Relaxed surfaces of Rb2MoS4 (Pnma)

Miller indices refer to the conventional cell with roughly a = 9.6 Å, b = 7.0 Å, c = 12.3 Å. A slab's termination, or an adsorbate's site, needn't be the most stable one. Unless it was free, the lattice is the bulk crystal's, which may come from another functional.

A (001) slab (4 Mo, 8 Rb and 16 S atoms), relaxed in r2SCAN+rVV10:
28
Lattice="6.9644 0 0 0 9.6183 0 0 0 26.1498" pbc="T T F"
Rb 5.223 0.489 7.968
S 3.508 3.302 8.237
S 6.939 3.302 8.237
S 1.741 0.175 8.684
S 5.223 6.916 8.685
Rb 1.741 6.22 8.821
Mo 1.741 2.35 9.08
Mo 5.223 7.262 10.847
S 1.741 2.742 11.238
Rb 5.223 3.287 11.348
S 5.223 9.411 11.314
S 0.013 6.32 11.739
S 3.47 6.32 11.739
Rb 1.741 9.233 12.065
Rb 1.741 4.423 14.085
S 0.013 1.511 14.411
S 3.47 1.511 14.411
S 5.223 4.602 14.836
Rb 5.223 8.096 14.801
S 1.741 7.551 14.912
Mo 5.223 2.453 15.303
Mo 1.741 7.159 17.07
Rb 1.741 1.411 17.328
S 5.223 2.107 17.465
S 1.741 4.984 17.466
S 3.508 8.111 17.913
S 6.939 8.111 17.913
Rb 5.223 5.298 18.181

A (210) slab (12 Mo, 24 Rb and 48 S atoms), relaxed in r2SCAN+rVV10:
84
Lattice="12.3377 0 0 0 16.927 0 0 0 29.3097" pbc="T T F"
S 10.076 1.737 8.106
S 8.431 10.201 8.106
S 1.003 2.773 9.221
S 5.166 11.236 9.221
Rb 8.085 7.236 9.437
Rb 10.422 15.699 9.437
Mo 11.224 2.682 9.698
Mo 7.282 11.145 9.698
S 10.452 4.712 9.999
S 4.723 6.806 10
S 8.054 13.176 9.999
S 1.446 15.27 10
Rb 7.558 2.364 10.568
Rb 10.949 10.828 10.568
Rb 1.37 5.743 10.955
Rb 4.799 14.207 10.955
S 4.369 3.522 11.41
S 1.8 11.986 11.41
S 10.931 1.518 11.563
S 7.575 9.982 11.563
Mo 5.2 5.524 11.709
Mo 0.969 13.987 11.709
S 10.569 7.555 11.84
S 7.937 16.018 11.84
Rb 1.918 1.136 11.973
S 7.372 5.387 11.985
Rb 4.251 9.6 11.973
S 11.134 13.85 11.985
S 4.841 0.088 13.266
Rb 10.262 4.409 13.341
S 1.328 8.552 13.266
Rb 8.245 12.873 13.341
S 4.335 6.397 13.504
S 1.834 14.86 13.504
Mo 11.513 8.394 13.618
Mo 6.994 16.858 13.618
S 7.824 1.921 13.943
S 1.267 4.056 13.94
S 10.683 10.384 13.943
S 4.902 12.519 13.94
Rb 7.582 7.94 14.373
Rb 10.925 16.404 14.373
Rb 4.756 3.256 14.936
Rb 1.413 11.719 14.936
S 1.655 0.812 15.366
S 11.071 7.14 15.37
S 4.514 9.275 15.366
S 7.436 15.604 15.37
Mo 0.825 2.802 15.692
Mo 5.344 11.265 15.692
S 8.003 4.799 15.805
S 10.504 13.263 15.805
S 11.009 2.644 16.043
Rb 2.076 6.787 15.969
S 7.497 11.108 16.043
Rb 4.093 15.25 15.969
Rb 8.087 1.597 17.337
S 4.965 5.809 17.325
Rb 10.42 10.06 17.337
S 1.204 14.273 17.325
S 1.768 3.642 17.469
S 4.4 12.105 17.469
Mo 7.138 5.672 17.601
Mo 11.369 14.136 17.601
S 4.762 1.215 17.746
S 1.407 9.678 17.746
S 7.969 7.674 17.9
S 10.538 16.137 17.9
Rb 10.968 5.453 18.354
Rb 7.538 13.916 18.354
Rb 1.389 0.369 18.742
Rb 4.78 8.832 18.742
S 7.615 4.39 19.309
S 1.886 6.484 19.311
S 10.892 12.853 19.309
S 4.283 14.947 19.311
Mo 5.055 0.051 19.612
Mo 1.113 8.514 19.612
Rb 4.253 3.96 19.873
Rb 1.916 12.424 19.873
S 11.335 8.423 20.089
S 7.172 16.887 20.089
S 3.907 0.995 21.204
S 2.262 9.459 21.204

A (102) slab (8 Mo, 16 Rb and 32 S atoms), relaxed in r2SCAN+rVV10:
56
Lattice="6.9644 0 0 0 22.8531 0 0 0 26.8927" pbc="T T F"
Rb 1.741 1.211 8.273
S 5.223 1.75 8.285
S 1.741 13.522 8.51
Rb 5.223 14.358 9.235
Rb 5.223 4.8 9.461
S 1.741 10.055 9.508
S 1.741 4.185 9.89
Rb 5.223 9.867 10.167
Mo 1.741 12.139 10.186
S 0.026 17.101 10.173
S 3.456 17.101 10.173
Mo 5.223 0.888 10.324
S 0.011 22.493 10.611
S 3.472 22.493 10.611
S 3.511 7.062 11.18
S 6.935 7.062 11.18
Mo 1.741 5.808 11.389
S 3.506 12.483 11.443
S 6.941 12.483 11.443
Mo 5.223 17.391 11.416
Rb 1.741 19.642 11.461
S 5.223 2.473 11.85
S 5.223 19.381 12.332
Rb 1.741 1.871 12.512
Rb 1.741 15.347 12.672
S 5.223 15.821 12.96
Rb 1.741 9.451 13.058
S 1.741 4.989 13.411
S 5.223 9.768 13.482
Rb 5.223 5.306 13.835
S 1.741 21.789 13.933
Rb 5.223 22.263 14.22
Rb 5.223 12.886 14.38
S 1.741 18.229 14.56
S 1.741 12.284 15.042
S 0.024 2.274 15.449
S 3.459 2.274 15.449
Rb 5.223 17.968 15.432
Mo 5.223 8.949 15.504
Mo 1.741 20.219 15.476
S 0.029 7.694 15.713
S 3.453 7.694 15.713
S 3.493 15.117 16.281
S 6.954 15.117 16.281
Mo 1.741 13.869 16.569
Mo 5.223 2.618 16.707
Rb 1.741 4.89 16.726
S 3.508 20.509 16.719
S 6.938 20.509 16.719
S 5.223 10.572 17.002
S 5.223 4.702 17.385
Rb 1.741 9.957 17.432
Rb 1.741 0.399 17.657
S 5.223 1.235 18.383
S 1.741 13.007 18.608
Rb 5.223 13.546 18.62

A (010) slab (8 Mo, 16 Rb and 32 S atoms), relaxed in r2SCAN+rVV10 with the first 24 atoms held:
56
Lattice="9.6183 0 0 0 12.3377 0 0 0 29.8728" pbc="T T F"
S 2.045 1.249 13.195
Rb 5.205 2.04 13.195
Rb 0.396 4.128 13.195
S 6.854 4.92 13.195
Mo 7.226 7.074 13.195
Rb 3.274 7.514 13.195
S 9.384 7.505 13.195
S 4.575 11.002 13.195
Rb 8.083 10.992 13.195
Mo 2.417 11.432 13.195
S 8.133 1.784 14.914
S 3.324 4.384 14.914
S 6.295 7.953 14.958
S 1.485 10.553 14.958
Mo 7.202 0.905 16.678
Rb 1.535 1.345 16.678
S 5.044 1.336 16.678
S 0.234 4.833 16.678
Rb 6.344 4.823 16.678
Mo 2.392 5.263 16.678
S 2.765 7.418 16.678
Rb 9.222 8.209 16.678
Rb 4.413 10.297 16.678
S 7.574 11.089 16.678
S 8.014 1.911 8.041
S 3.205 4.258 8.041
S 2.834 7.442 9.642
S 7.643 11.064 9.642
Mo 7.186 0.873 9.74
Mo 2.377 5.296 9.74
Rb 1.481 1.621 9.795
Rb 6.29 4.548 9.795
S 5.014 1.216 9.857
S 0.205 4.953 9.857
Rb 9.305 8.242 9.868
Rb 4.496 10.265 9.868
S 6.323 7.903 11.38
S 1.514 10.604 11.38
S 8.128 1.714 11.539
S 3.319 4.455 11.539
S 6.3 7.883 18.333
S 1.49 10.624 18.333
S 8.104 1.734 18.493
S 3.295 4.435 18.493
Rb 5.123 2.073 20.005
Rb 0.313 4.096 20.005
S 9.414 7.385 20.015
S 4.605 11.122 20.015
Mo 7.241 7.041 20.132
Rb 3.329 7.79 20.078
Rb 8.138 10.717 20.078
Mo 2.432 11.465 20.132
S 1.976 1.273 20.231
S 6.785 4.895 20.231
S 6.414 8.08 21.832
S 1.605 10.427 21.832

A (111) slab (12 Mo, 24 Rb and 48 S atoms), relaxed in r2SCAN+rVV10:
84
Lattice="11.8749 0 0 4.0845 13.5661 0 0 0 31.2223" pbc="T T F"
S 11.746 4.072 7.857
Rb 3.005 3.423 8.387
Rb 12.542 7.423 8.442
S 14.844 10.269 8.848
S 11.299 10.733 8.884
Rb 15.86 13.56 9.175
S 3.422 0.349 9.355
S 6.9 10.444 9.775
Rb 6.727 0.405 9.905
S 3.391 6.324 9.93
Mo 11.206 3.865 9.972
Mo 13.114 10.658 10.111
S 9.481 2.565 10.197
S 5.636 3.495 10.199
S 6.901 6.815 10.475
S 10.766 5.839 10.815
Mo 7.246 12.302 10.827
Mo 5.211 5.53 10.889
S 1.016 2.953 11.061
Rb 9.447 8.938 11.217
S 13.406 12.534 11.206
S 12.914 9.021 11.55
Rb 4.505 9.258 11.925
S 5.484 12.755 12.04
S 9 12.169 12.153
Rb 13.385 5.844 12.841
Rb 3.876 2.105 12.965
S 7.392 1.603 13.054
Rb 8.352 4.958 13.121
S 4.907 5.476 13.053
Rb 10.727 1.202 13.234
S 7.32 8.435 13.945
S 10.855 7.861 14.076
Rb 11.831 11.295 14.087
S 15.322 11.57 14.523
S 2.867 8.083 14.88
S 11.201 4.081 15.036
Rb 6.831 11.667 14.958
Mo 7.095 1.528 15.216
S 1.401 1.133 15.269
Mo 9.076 8.301 15.262
S 5.318 0.333 15.621
S 2.851 4.358 15.601
Mo 1.074 3.163 16.006
S 6.768 3.558 15.954
Mo 3.178 9.956 15.96
S 8.843 0.61 16.186
Rb 5.423 6.59 16.265
S 9.387 10.175 16.342
S 8.806 6.687 16.7
Rb 12.298 6.963 17.135
S 13.273 10.397 17.146
S 4.934 9.823 17.277
Rb 9.317 3.489 17.988
Rb 15.776 13.299 18.101
S 12.651 3.088 18.169
S 7.347 12.781 18.169
Rb 4.293 2.586 18.257
Rb 10.744 12.414 18.382
S 3.253 6.088 19.07
S 6.769 5.502 19.182
Rb 7.748 8.999 19.297
S 11.215 9.236 19.672
S 10.723 5.723 20.016
Rb 2.807 9.319 20.005
S 7.153 1.738 20.161
Mo 7.042 12.727 20.334
Mo 5.008 5.955 20.395
S 13.362 12.418 20.408
S 5.353 11.442 20.747
S 2.533 1.196 21.023
S 10.563 2.126 21.025
Mo 11.014 7.599 21.112
Mo 8.838 0.827 21.25
Rb 1.442 4.286 21.318
S 8.862 11.933 21.293
S 5.353 7.813 21.448
S 4.747 4.342 21.867
Rb 8.268 4.697 22.047
S 12.829 7.524 22.339
S 9.284 7.989 22.374
Rb 5.164 1.268 22.835
Rb 11.586 10.834 22.78
S 8.298 0.619 23.365
